Relaxed structures: Fm-3m Pd(111) on P-3m1 HfS2(0001)

7 cells of Pd(111) on 4 of HfS2(0001), with [3-1-2] along [11-20]; the film is strained by −0.4% and −0.4% in the plane and +0.6% along its normal. The learned potential PET-MAD placed the film on the substrate, for up to three pairs of terminations. DFT then relaxed up to 6 Å on each side of the interface, with the rest of the substrate held and the rest of the film rigid, and the same atoms of each slab alone.

The strained slab of Fm-3m Pd(111) alone (Pd42), relaxed in r2SCAN+rVV10:
42
Lattice="7.2596 0 0 -3.6298 6.287 0 0 0 25.6" pbc="T T F"
Pd 3.329 0.745 7.179
Pd 5.923 1.644 7.179
Pd 1.255 2.541 7.178
Pd 3.847 3.439 7.179
Pd -0.819 4.34 7.179
Pd 1.774 5.236 7.181
Pd -2.893 6.134 7.179
Pd 6.44 0.146 9.446
Pd 1.773 1.043 9.442
Pd 4.367 1.94 9.444
Pd -0.301 2.841 9.445
Pd 2.291 3.737 9.447
Pd -2.377 4.636 9.444
Pd 0.217 5.534 9.447
Pd 4.884 0.445 11.681
Pd 0.218 1.344 11.679
Pd 2.809 2.24 11.679
Pd 5.402 3.14 11.68
Pd 0.735 4.038 11.681
Pd 3.328 4.936 11.681
Pd -1.341 5.834 11.679
Pd 3.328 0.747 13.917
Pd 5.921 1.645 13.917
Pd 1.254 2.543 13.917
Pd 3.847 3.441 13.917
Pd -0.82 4.339 13.917
Pd 1.773 5.237 13.917
Pd -2.894 6.136 13.917
Pd 6.443 0.147 16.155
Pd 1.776 1.045 16.155
Pd 4.369 1.943 16.155
Pd -0.298 2.841 16.155
Pd 2.295 3.74 16.155
Pd -2.372 4.638 16.155
Pd 0.22 5.536 16.155
Pd 4.886 0.448 18.422
Pd 0.219 1.346 18.422
Pd 2.812 2.244 18.422
Pd 5.404 3.143 18.422
Pd 0.737 4.041 18.422
Pd 3.33 4.939 18.422
Pd -1.337 5.837 18.422
